Relaxed structures from a DFT study of interstitial O near the interface of amorphous HfO2 on amorphous InGaZn4O7

They can include metastable forms and reference structures, such as a clean host or a free molecule. Learned potentials proposed many of the starting structures, and made any amorphous part.

A periodic cell (Ga11Hf40In11O158Zn44, charge +1, net moment 1 μB), relaxed in r2SCAN:
264
Lattice="11 0 0 0 11 0 0 0 26.5684" pbc="T T T"
O 4.396 8.6 0.112
O 2.956 6.452 0.647
O 10.947 7.104 0.56
In 1.47 2.518 0.848
O 6.767 8.961 0.916
O 9.708 9.484 0.896
Zn 7.332 7.103 1.119
Zn 0.127 10.793 1.059
O 6.171 5.541 1.31
O 1.878 9.976 1.342
Zn 5.89 1.789 1.437
Zn 2.861 8.36 1.421
O 1.28 4.476 1.477
O 5.171 10.97 1.518
In 7.978 10.505 1.592
O 10.851 1.569 2.028
Zn 4.421 6.001 1.966
Zn 3.317 0.052 2.126
Zn 10.165 7.916 2.188
O 7.789 1.439 2.309
O 2.619 1.848 2.473
Zn 5.528 9.137 2.506
O 5.388 3.244 2.577
O 8.897 4.121 2.665
Zn 6.922 4.359 2.689
Ga 9.291 2.356 2.773
O 8.418 7.251 2.785
O 4.221 7.8 2.853
Zn 1.465 5.177 3.221
O 3.446 5.418 3.608
O 7.037 9.95 3.58
Zn 0.977 1.84 3.717
In 3.727 3.209 3.737
O 0.11 6.513 3.652
O 10.257 9.177 3.911
O 3.977 10.576 3.99
In 9.046 5.701 4.113
Zn 5.777 0.238 4.369
O 1.714 3.523 4.439
Zn 8.203 8.677 4.434
O 9.95 1.877 4.514
O 7.093 4.877 4.613
Ga 3.614 7.052 4.586
O 2.186 8.36 4.56
Zn 10.134 10.941 4.718
Ga 0.401 7.959 4.771
O 5.025 2.058 5.028
O 1.267 0.3 5.091
Ga 2.735 10.035 5.165
Zn 6.365 3.359 5.461
O 8.278 7.197 5.663
O 5.049 7.386 5.691
Zn 1.049 4.686 5.916
O 10.054 4.958 5.855
Zn 9.562 3.067 6.1
Zn 6.529 6.145 6.073
O 8.903 10.403 6.116
O 2.374 6.1 6.255
O 6.006 10.846 6.374
Ga 1.187 1.348 6.644
O 0.099 7.948 6.58
O 7.766 2.423 6.729
Zn 5.369 8.986 6.721
Zn 4.678 1.305 6.767
Ga 7.685 0.506 6.931
O 0.457 2.989 6.927
O 5.363 4.509 6.864
O 3.282 9.491 6.884
In 9.477 6.573 7.307
O 2.859 1.135 7.401
Zn 3.718 5.304 7.438
Zn 10.193 9.57 7.372
Zn 2.005 7.677 7.541
O 0.142 0.277 7.73
O 7.649 5.522 7.953
O 6.363 8.355 8.325
In 6.602 3.652 8.399
O 5.244 2.022 8.501
Ga 2.663 10.466 8.47
O 7.708 0.274 8.746
Zn 0.664 3.887 8.712
O 10.707 5.576 8.712
O 3.532 6.913 8.809
O 9.416 8.389 8.765
O 2.626 4.156 8.858
O 1.496 9.068 8.888
Zn 3.335 2.369 9.193
Zn 4.647 8.388 9.424
Ga 0.251 0.936 9.457
Zn 5.769 0.546 9.616
In 6.734 6.48 9.556
O 4.207 10.274 9.591
O 2.057 0.795 9.836
O 10.693 2.612 9.82
In 7.723 9.352 9.797
O 5.376 4.901 10.01
In 10.948 8.944 10.324
Zn 8.296 1.356 10.421
O 7.385 3.115 10.391
In 3.335 5.528 10.4
Ga 10.253 5.918 10.427
O 10.108 10.895 10.402
O 6.076 8.016 10.832
O 8.417 6.14 10.851
O 4.08 2.125 11.044
O 0.517 7.09 11.112
O 6.928 10.988 11.099
Zn 5.597 3.366 11.353
In 3.332 0.03 11.525
O 8.952 8.882 11.511
Zn 8.394 4.292 11.616
O 10.395 4.57 11.722
Zn 10.769 2.652 11.782
O 1.573 9.845 11.929
O 2.306 4.642 12.017
O 3.727 6.925 12.053
Zn 2.132 8.038 12.136
O 9.096 1.615 12.306
Zn 9.414 10.639 12.269
Zn 2.733 2.716 12.357
Zn 8.3 7.386 12.521
Ga 5.185 7.976 12.53
O 4.708 9.758 12.568
Zn 0.656 5.62 12.836
Zn 6.379 10.786 12.939
O 1.036 1.851 12.973
O 5.143 4.062 13.133
O 6.548 7.093 13.425
O 3.676 0.942 13.485
O 8.105 4.137 13.531
Zn 3.488 5.162 13.583
O 6.485 1.649 13.687
O 1.425 7.227 13.736
Zn 1.041 10.871 13.691
Ga 8.209 2.303 13.809
O 9.525 6.684 13.864
O 10.178 9.983 13.922
Zn 6.448 5.147 13.967
O 2.999 3.261 14.337
Zn 10.739 8.119 14.332
O 7.104 9.677 14.388
Hf 4.806 2.278 14.642
Zn 4.075 10.275 14.585
O 0.368 4.739 14.694
O 4.504 8.245 14.733
O 10.384 3.593 14.807
O 2.17 9.772 14.92
Hf 1.222 2.675 14.995
O 9.009 1.425 15.216
Hf 9.227 5.298 15.329
O 3.12 5.783 15.416
Hf 2.576 7.734 15.408
Hf 8.748 10.302 15.44
Hf 6.481 7.881 15.549
O 0.923 0.883 15.626
O 7.248 5.933 15.608
O 4.809 0.713 15.994
O 5.107 3.785 16.028
O 0.638 7.903 16.149
O 8.449 8.331 16.149
O 8.119 3.803 16.251
O 10.274 9.963 16.652
O 1.893 3.292 16.815
O 7.632 0.36 16.933
Hf 1.315 10.27 16.886
O 5.349 6.549 17.033
O 5.813 9.091 17.049
Hf 3.408 4.657 17.099
O 9.777 6.002 17.117
Hf 8.781 2.165 17.229
O 2.874 8.767 17.198
Hf 6.584 4.746 17.388
Hf 10.127 7.989 17.49
Hf 5.715 0.05 17.687
O 1.964 0.692 18.09
O 10.252 3.515 18.076
Hf 4.418 7.895 18.225
O 10.155 1.017 18.293
O 2.962 6.217 18.327
O 7.269 2.802 18.363
Hf 0.914 2.292 18.526
O 4.882 4.251 18.502
O 0.357 9.37 18.682
O 7.672 5.819 18.755
O 8.784 8.655 18.928
O 4.61 9.88 18.98
O 7.378 0.109 19.084
O 5.057 1.483 19.213
O 2.291 3.789 19.242
Hf 9.565 5.133 19.203
O 0.238 6.784 19.269
Hf 9.428 10.571 19.578
O 5.628 7.44 19.839
Hf 4.16 3.23 20.095
Hf 1.816 5.652 20.098
Hf 7.196 2.031 20.343
Hf 7.661 7.697 20.298
O 8.638 3.668 20.402
Hf 1.093 8.784 20.42
O 0.625 1.981 20.517
O 2.755 7.561 20.605
O 2.382 10.324 20.631
Hf 4.341 10.97 20.592
O 10.941 4.659 20.747
O 8.973 1.139 20.769
O 8.977 6.407 20.945
O 5.878 3.422 21.114
O 10.866 10.345 21.067
O 3.341 1.671 21.224
O 3.55 4.978 21.205
O 8.359 9.516 21.286
O 6.198 0.495 21.388
Hf 10.007 2.744 21.567
Hf 4.693 7.373 21.686
Hf 1.576 0.745 21.891
O 4.719 9.445 21.907
O 10.963 7.967 22.058
O 6.716 7.976 22.164
O 1.398 5.921 22.316
Hf 10.198 5.893 22.492
O 7.835 2.524 22.64
O 5.74 5.879 22.638
Hf 6.619 10.022 22.712
O 10.807 1.148 22.949
O 1.699 3.188 22.922
Hf 9.912 9.854 22.887
Hf 6.529 4.066 22.985
Hf 2.911 4.624 23.143
O 1.565 9.716 23.05
O 10.286 3.935 23.208
O 8.267 5.479 23.45
O 3.57 7.315 23.372
Hf 1.536 7.687 23.482
O 4.607 3.472 23.628
O 8.296 10.884 23.554
O 2.342 0.967 23.828
O 8.85 8.253 23.784
Hf 7.11 7.072 24.108
O 5.728 0.595 24.209
Hf 0.513 2.451 24.506
O 10.946 6.711 24.483
O 6.085 8.894 24.501
Hf 7.742 1.492 24.655
O 2.438 5.674 24.834
O 10.749 9.694 24.799
Hf 4.057 1.874 24.86
Zn 9.127 4.134 24.911
O 7.171 3.562 24.966
O 9.528 2.091 25.115
Hf 1.831 10.41 25.075
O 5.598 6.097 25.246
O 2.122 8.381 25.307
Hf 3.908 7.136 25.47
O 2.39 2.927 25.571
O 10.975 4.101 25.742
Hf 9.843 8.091 25.667
O 3.676 0.021 25.772
O 8.178 6.997 25.919
O 0.802 0.899 26.066
Hf 5.565 10.171 26.061
O 7.289 0.373 26.309
Zn 5.904 4.388 26.273
O 5.106 2.591 26.38
Hf 1.087 5.637 26.405

A periodic cell (Ga11Hf40In11O158Zn44, charge +1, net moment 1 μB), relaxed in r2SCAN:
264
Lattice="11 0 0 0 11 0 0 0 26.5684" pbc="T T T"
O 4.375 8.592 0.118
O 2.933 6.454 0.649
O 10.937 7.105 0.557
In 1.508 2.503 0.828
O 6.753 8.958 0.925
O 9.707 9.487 0.893
Zn 7.327 7.103 1.125
Zn 0.142 10.786 1.055
O 6.167 5.54 1.315
Zn 5.891 1.786 1.433
Zn 2.851 8.356 1.442
O 1.29 4.458 1.46
O 1.853 9.957 1.462
O 5.168 10.969 1.527
In 7.976 10.503 1.588
O 10.872 1.574 2.009
Zn 4.419 6.012 1.965
Zn 3.32 0.042 2.149
Zn 10.172 7.929 2.187
O 7.803 1.44 2.3
O 2.64 1.852 2.464
Zn 5.529 9.139 2.528
O 5.415 3.233 2.592
O 8.912 4.124 2.657
Zn 6.938 4.36 2.686
Ga 9.309 2.358 2.753
O 8.425 7.254 2.782
O 4.223 7.797 2.863
Zn 1.471 5.169 3.204
O 3.451 5.415 3.603
O 0.126 6.514 3.644
O 7.047 9.955 3.583
Zn 0.99 1.839 3.703
In 3.741 3.212 3.734
O 10.261 9.176 3.914
O 3.999 10.574 4.005
In 9.061 5.704 4.106
Zn 5.795 0.25 4.374
O 1.724 3.522 4.43
Zn 8.214 8.68 4.432
O 9.966 1.881 4.499
O 7.11 4.88 4.61
Ga 3.615 7.042 4.6
O 2.196 8.36 4.571
Zn 10.146 10.945 4.712
Ga 0.411 7.961 4.767
O 5.035 2.063 5.032
O 1.28 0.304 5.088
Ga 2.745 10.035 5.168
Zn 6.378 3.364 5.455
O 8.292 7.202 5.661
O 5.061 7.388 5.692
O 10.07 4.964 5.848
Zn 1.067 4.69 5.904
Zn 9.577 3.071 6.086
Zn 6.543 6.149 6.066
O 8.919 10.412 6.116
O 2.396 6.104 6.246
O 6.022 10.852 6.378
Ga 1.2 1.354 6.639
O 0.111 7.951 6.58
O 7.783 2.43 6.723
Zn 5.382 8.991 6.716
Zn 4.69 1.308 6.767
Ga 7.701 0.514 6.932
O 0.472 2.997 6.922
O 5.377 4.517 6.861
O 3.294 9.495 6.889
In 9.492 6.577 7.301
O 2.871 1.142 7.399
Zn 3.735 5.313 7.445
Zn 10.206 9.576 7.371
Zn 2.019 7.686 7.538
O 0.156 0.285 7.728
O 7.665 5.529 7.947
O 6.376 8.367 8.325
In 6.616 3.661 8.392
O 5.255 2.035 8.496
Ga 2.673 10.474 8.471
O 7.724 0.287 8.748
Zn 0.678 3.899 8.705
O 10.723 5.589 8.709
O 3.543 6.922 8.809
O 9.426 8.401 8.769
O 2.639 4.172 8.861
O 1.507 9.076 8.888
Zn 3.344 2.382 9.189
Zn 4.659 8.398 9.42
Ga 0.265 0.948 9.455
In 6.747 6.494 9.543
Zn 5.778 0.562 9.612
O 4.22 10.282 9.592
O 2.071 0.804 9.834
O 10.719 2.626 9.822
In 7.738 9.371 9.804
O 5.386 4.922 10.01
In 10.958 8.957 10.32
Zn 8.303 1.37 10.421
O 7.39 3.13 10.384
In 3.346 5.541 10.409
Ga 10.267 5.931 10.422
O 10.125 10.909 10.403
O 8.429 6.156 10.84
O 6.099 8.033 10.831
O 4.09 2.142 11.035
O 6.93 0.007 11.097
O 0.531 7.101 11.111
Zn 5.603 3.385 11.347
In 3.348 0.042 11.52
O 8.971 8.91 11.526
Zn 8.409 4.302 11.602
O 10.409 4.584 11.717
Zn 10.792 2.666 11.785
O 1.583 9.869 11.929
O 2.327 4.652 12.036
O 3.726 6.96 12.042
Zn 2.132 8.06 12.133
O 9.107 1.637 12.287
Zn 9.453 10.666 12.28
Zn 2.765 2.72 12.382
Zn 8.282 7.403 12.498
Ga 5.193 7.994 12.517
O 4.717 9.773 12.58
Zn 0.676 5.644 12.827
Zn 6.379 10.819 12.935
O 1.052 1.857 12.988
O 5.139 4.063 13.136
O 6.54 7.094 13.419
O 3.723 0.978 13.464
O 8.106 4.152 13.514
Zn 3.486 5.146 13.621
O 6.523 1.652 13.74
O 1.405 7.276 13.745
Zn 1.06 10.892 13.692
Ga 8.249 2.317 13.818
O 9.515 6.695 13.832
Zn 6.444 5.154 13.96
O 10.206 10.032 13.96
Zn 10.691 8.146 14.303
O 7.13 9.652 14.342
O 2.999 3.26 14.372
Zn 4.104 10.322 14.608
Hf 4.822 2.282 14.674
O 10.418 3.648 14.749
O 0.4 4.795 14.681
O 4.519 8.268 14.751
O 2.205 9.828 14.915
Hf 1.209 2.682 15.005
O 9.185 1.484 15.162
Hf 9.223 5.301 15.278
O 3.092 5.831 15.426
Hf 2.591 7.796 15.375
Hf 8.705 10.349 15.421
Hf 6.516 7.901 15.537
O 7.262 5.951 15.605
O 0.962 0.904 15.686
O 4.765 0.739 16.027
O 5.1 3.832 16.023
O 0.579 8.122 16.123
O 8.538 8.371 16.119
O 8.11 3.782 16.198
O 7.508 0.459 16.62
O 1.878 3.344 16.826
O 10.184 10.144 16.875
Hf 1.333 10.269 16.91
O 5.344 6.566 17.014
Hf 3.394 4.721 17.116
O 9.792 5.961 17.074
O 5.883 9.105 17.054
Hf 8.691 2.12 17.16
O 2.902 8.782 17.167
Hf 6.577 4.742 17.366
Hf 10.169 7.915 17.559
Hf 5.797 0.086 17.698
O 1.973 0.679 18.14
O 10.198 3.388 18.107
O 10.142 0.917 18.215
Hf 4.452 7.932 18.197
O 7.232 2.859 18.326
O 2.95 6.263 18.369
Hf 0.96 2.313 18.505
O 4.87 4.293 18.495
O 7.669 5.841 18.739
O 0.506 9.206 18.661
O 8.776 8.597 18.932
O 4.654 9.897 18.986
O 7.4 0.224 19.073
O 5.077 1.512 19.224
O 2.273 3.815 19.244
Hf 9.532 5.083 19.199
O 0.136 6.631 19.178
Hf 9.236 10.545 19.607
O 5.582 7.403 19.841
Hf 4.17 3.267 20.095
Hf 1.763 5.662 20.12
Hf 7.165 1.999 20.32
Hf 7.621 7.638 20.288
O 8.596 3.654 20.407
O 0.577 1.999 20.479
Hf 1.112 8.889 20.494
Hf 4.353 0.005 20.591
O 2.666 7.55 20.711
O 2.387 10.397 20.661
O 8.964 1.161 20.769
O 10.895 4.645 20.774
O 8.929 6.366 20.958
O 10.799 10.365 21.042
O 5.876 3.437 21.111
O 3.329 1.725 21.183
O 3.511 4.968 21.238
O 8.296 9.507 21.271
O 6.14 0.542 21.473
Hf 9.973 2.759 21.578
Hf 4.664 7.35 21.698
Hf 1.562 0.838 21.882
O 4.708 9.431 21.877
O 10.935 7.928 22.036
O 6.692 7.952 22.163
O 1.358 5.862 22.346
Hf 10.151 5.894 22.515
O 7.834 2.523 22.668
O 5.72 5.865 22.654
Hf 6.591 10.007 22.704
O 1.635 3.095 22.872
Hf 9.915 9.841 22.887
O 10.791 1.145 22.968
Hf 6.502 4.05 22.992
O 1.469 9.686 22.998
O 10.254 3.931 23.238
Hf 2.845 4.546 23.155
O 3.565 7.334 23.389
O 8.237 5.465 23.475
Hf 1.527 7.651 23.456
O 8.28 10.868 23.541
O 4.573 3.446 23.618
O 2.428 0.9 23.77
O 8.846 8.232 23.77
Hf 7.084 7.069 24.114
O 5.703 0.592 24.253
Hf 0.441 2.462 24.526
O 10.936 6.714 24.487
O 6.073 8.897 24.502
Hf 7.727 1.471 24.649
O 2.418 5.663 24.823
O 10.721 9.711 24.805
Hf 4.056 1.842 24.865
Zn 9.075 4.138 24.938
O 7.129 3.538 24.983
Hf 1.813 10.405 25.011
O 9.496 2.083 25.16
O 5.58 6.098 25.26
O 2.103 8.391 25.279
O 2.345 2.932 25.499
Hf 3.885 7.132 25.474
Hf 9.831 8.094 25.667
O 3.635 0.01 25.806
O 10.928 4.115 25.75
O 8.165 7.005 25.921
O 0.812 0.888 26.044
Hf 5.541 10.164 26.079
O 7.271 0.367 26.315
Zn 5.872 4.382 26.286
O 5.04 2.604 26.411
Hf 1.068 5.635 26.402

A periodic cell (Ga11Hf40In11O158Zn44, charge +2), relaxed in HSE06:
264
Lattice="11 0 0 0 11 0 0 0 26.5684" pbc="T T T"
O 4.361 8.6 0.109
O 10.912 7.095 0.538
O 2.926 6.467 0.62
In 1.453 2.512 0.844
O 6.739 8.966 0.915
O 9.691 9.486 0.877
Zn 7.311 7.105 1.115
Zn 0.135 10.784 1.058
O 6.144 5.543 1.291
Zn 5.883 1.786 1.418
Zn 2.839 8.367 1.417
O 1.282 4.473 1.461
O 1.845 9.967 1.47
O 5.133 10.976 1.503
In 7.963 10.501 1.565
Zn 4.399 6.03 1.947
O 10.857 1.578 2.014
Zn 3.295 0.068 2.167
Zn 10.163 7.915 2.182
O 7.809 1.426 2.272
O 2.615 1.876 2.464
Zn 5.512 9.166 2.513
O 5.399 3.23 2.577
Ga 9.292 2.358 2.75
O 8.89 4.12 2.676
Zn 6.913 4.377 2.678
O 8.421 7.236 2.78
O 4.21 7.816 2.848
Zn 1.473 5.181 3.203
O 3.452 5.435 3.606
O 7.039 9.957 3.572
Zn 0.98 1.863 3.714
In 3.733 3.222 3.717
O 0.115 6.515 3.657
O 10.256 9.175 3.917
O 3.991 10.585 4.014
In 9.053 5.696 4.116
Zn 5.784 0.248 4.39
O 1.732 3.541 4.432
Zn 8.207 8.65 4.388
O 9.962 1.891 4.489
O 7.094 4.899 4.599
Ga 3.63 7.076 4.569
O 2.191 8.363 4.602
Zn 10.142 10.953 4.702
Ga 0.403 7.961 4.771
O 5.02 2.1 5.036
O 1.288 0.322 5.099
Ga 2.741 10.044 5.176
Zn 6.364 3.395 5.468
O 8.289 7.197 5.67
O 5.052 7.422 5.682
Zn 1.065 4.692 5.909
O 10.061 4.973 5.864
Zn 6.531 6.181 6.038
Zn 9.587 3.072 6.08
O 8.925 10.469 6.122
O 2.382 6.097 6.287
O 6.026 10.882 6.388
O 0.092 7.952 6.579
Ga 1.215 1.36 6.65
O 7.782 2.458 6.734
Zn 5.384 9.011 6.733
Zn 4.692 1.343 6.773
Ga 7.7 0.548 6.934
O 0.474 2.995 6.932
O 5.409 4.568 6.891
O 3.305 9.526 6.895
In 9.49 6.573 7.318
Zn 10.192 9.591 7.336
O 2.881 1.16 7.42
Zn 3.739 5.328 7.462
Zn 2.002 7.676 7.542
O 0.197 0.272 7.736
O 7.698 5.538 8.032
In 6.648 3.686 8.386
O 6.377 8.366 8.351
O 5.282 2.071 8.506
Ga 2.682 10.476 8.477
O 7.729 0.3 8.746
Zn 0.662 3.921 8.707
O 9.409 8.417 8.736
O 10.727 5.624 8.769
O 2.634 4.172 8.895
O 3.526 6.918 8.852
O 1.529 9.07 8.898
Zn 3.348 2.378 9.195
Zn 4.664 8.382 9.422
Ga 0.297 0.945 9.452
Zn 5.8 0.559 9.58
In 6.786 6.482 9.62
O 4.244 10.282 9.598
O 2.09 0.785 9.847
O 10.743 2.616 9.83
In 7.731 9.375 9.777
O 5.378 4.951 10.053
In 10.925 8.938 10.239
Zn 8.302 1.402 10.418
O 7.414 3.165 10.39
In 3.331 5.532 10.41
O 10.169 10.889 10.384
Ga 10.318 5.945 10.501
O 6.079 8.025 10.845
O 8.466 6.143 10.917
O 4.084 2.14 11.04
O 6.968 0.017 11.089
O 0.517 7.184 11.157
Zn 5.604 3.363 11.286
In 3.411 0.027 11.506
O 8.951 8.896 11.474
Zn 8.464 4.282 11.645
Zn 10.818 2.676 11.775
O 10.472 4.605 11.772
O 1.717 9.875 12.021
O 2.341 4.638 12.086
O 3.742 6.958 12.115
Zn 2.06 8.003 12.192
Zn 9.433 10.671 12.201
O 9.134 1.671 12.291
Zn 2.772 2.723 12.438
Ga 5.234 8.009 12.537
Zn 8.357 7.417 12.551
O 4.819 9.816 12.649
O 1.059 1.92 13.031
Zn 6.533 10.795 12.954
O 5.175 3.993 13.126
Zn 0.62 5.49 13.144
O 3.7 1.036 13.418
Zn 3.64 5.256 13.416
O 6.579 7.072 13.427
O 8.223 4.145 13.586
Zn 1.131 10.85 13.714
O 6.661 1.614 13.803
O 10.226 10.097 13.83
Ga 8.379 2.306 13.895
O 1.399 7.245 13.888
Zn 6.511 5.097 13.967
O 9.555 6.771 13.992
Zn 10.775 8.243 14.294
O 7.401 9.612 14.297
Hf 4.875 2.246 14.57
Zn 4.139 10.326 14.579
O 2.94 3.218 14.709
O 10.982 4.346 14.691
O 4.646 8.286 14.76
Hf 0.997 2.607 15.023
O 2.285 9.688 14.954
O 9.542 1.745 15.225
O 3.361 5.809 15.225
Hf 9.275 5.26 15.352
Hf 2.781 7.735 15.392
Hf 6.605 7.871 15.523
Hf 8.909 10.21 15.453
O 0.999 0.741 15.622
O 7.265 5.918 15.614
O 4.836 0.737 15.945
O 5.222 3.754 15.917
O 10.79 9.251 16.155
O 8.167 3.794 16.254
O 8.496 8.405 16.292
O 7.689 0.46 16.476
Hf 3.337 4.374 16.641
O 1.06 7.033 16.631
O 1.702 3.176 16.877
O 5.433 6.706 17.001
O 5.992 9.248 16.976
Hf 1.499 10.3 16.958
Hf 8.755 2.109 17.221
O 1.38 5.788 17.178
O 9.703 5.962 17.207
O 2.972 8.74 17.213
Hf 6.53 4.726 17.357
Hf 5.929 0.247 17.631
Hf 10.209 7.882 17.598
O 2.555 5.909 17.988
O 10.173 0.796 18.09
Hf 4.71 8.184 18.116
O 2.045 0.727 18.166
O 10.149 3.393 18.187
O 7.152 2.822 18.267
O 4.631 4.275 18.294
Hf 0.864 2.256 18.586
O 0.42 9.37 18.572
O 7.555 5.749 18.773
O 4.768 10.071 18.872
O 7.488 0.305 18.978
O 8.857 8.628 18.956
O 5.08 1.564 19.204
Hf 9.397 5.05 19.253
O 2.113 3.701 19.428
O 0.221 6.862 19.37
Hf 9.325 10.613 19.595
O 5.635 7.537 19.805
Hf 4.089 3.265 20.01
Hf 1.658 5.554 20.216
Hf 7.107 1.999 20.316
O 8.529 3.616 20.404
Hf 7.647 7.743 20.352
Hf 1.053 8.731 20.371
Hf 4.303 0.018 20.537
O 0.481 1.912 20.548
O 2.704 7.476 20.511
O 2.368 10.273 20.579
O 8.914 1.131 20.806
O 10.811 4.654 20.786
O 8.905 6.386 20.942
O 10.826 10.295 21.038
O 3.256 1.675 21.129
O 5.803 3.443 21.063
O 3.495 5 21.17
O 8.284 9.527 21.267
O 6.092 0.531 21.419
Hf 9.905 2.712 21.628
Hf 4.616 7.364 21.631
Hf 1.523 0.689 21.847
O 4.666 9.441 21.821
O 10.919 7.951 22.061
O 6.65 7.984 22.172
O 1.335 5.901 22.318
Hf 10.107 5.902 22.538
O 7.785 2.519 22.635
O 5.666 5.873 22.591
Hf 6.504 10.047 22.729
Hf 6.477 4.068 22.946
Hf 9.851 9.834 22.867
O 10.78 1.129 22.954
O 1.672 3.24 22.953
O 1.548 9.705 23.006
Hf 2.913 4.646 23.141
O 10.225 3.94 23.233
O 3.509 7.307 23.321
O 8.19 5.48 23.42
Hf 1.477 7.683 23.478
O 8.231 10.858 23.541
O 4.575 3.463 23.615
O 2.321 0.973 23.769
O 8.816 8.221 23.757
Hf 7.048 7.077 24.096
O 5.688 0.568 24.208
Hf 0.495 2.453 24.499
O 10.9 6.696 24.482
O 6 8.883 24.494
Hf 7.705 1.481 24.647
O 10.728 9.652 24.748
O 2.403 5.692 24.82
Hf 4.02 1.869 24.854
O 7.14 3.559 24.94
Zn 9.088 4.094 24.939
Hf 1.799 10.422 25.002
O 9.493 2.071 25.096
O 5.541 6.092 25.211
O 2.101 8.402 25.275
Hf 3.868 7.162 25.445
O 2.364 2.904 25.575
O 3.627 0.013 25.741
Hf 9.801 8.085 25.661
O 10.951 4.079 25.753
O 8.132 7.008 25.898
O 0.786 0.879 26.039
Hf 5.52 10.171 26.075
Zn 5.874 4.389 26.25
O 7.251 0.367 26.297
O 5.087 2.581 26.355
Hf 1.06 5.627 26.399
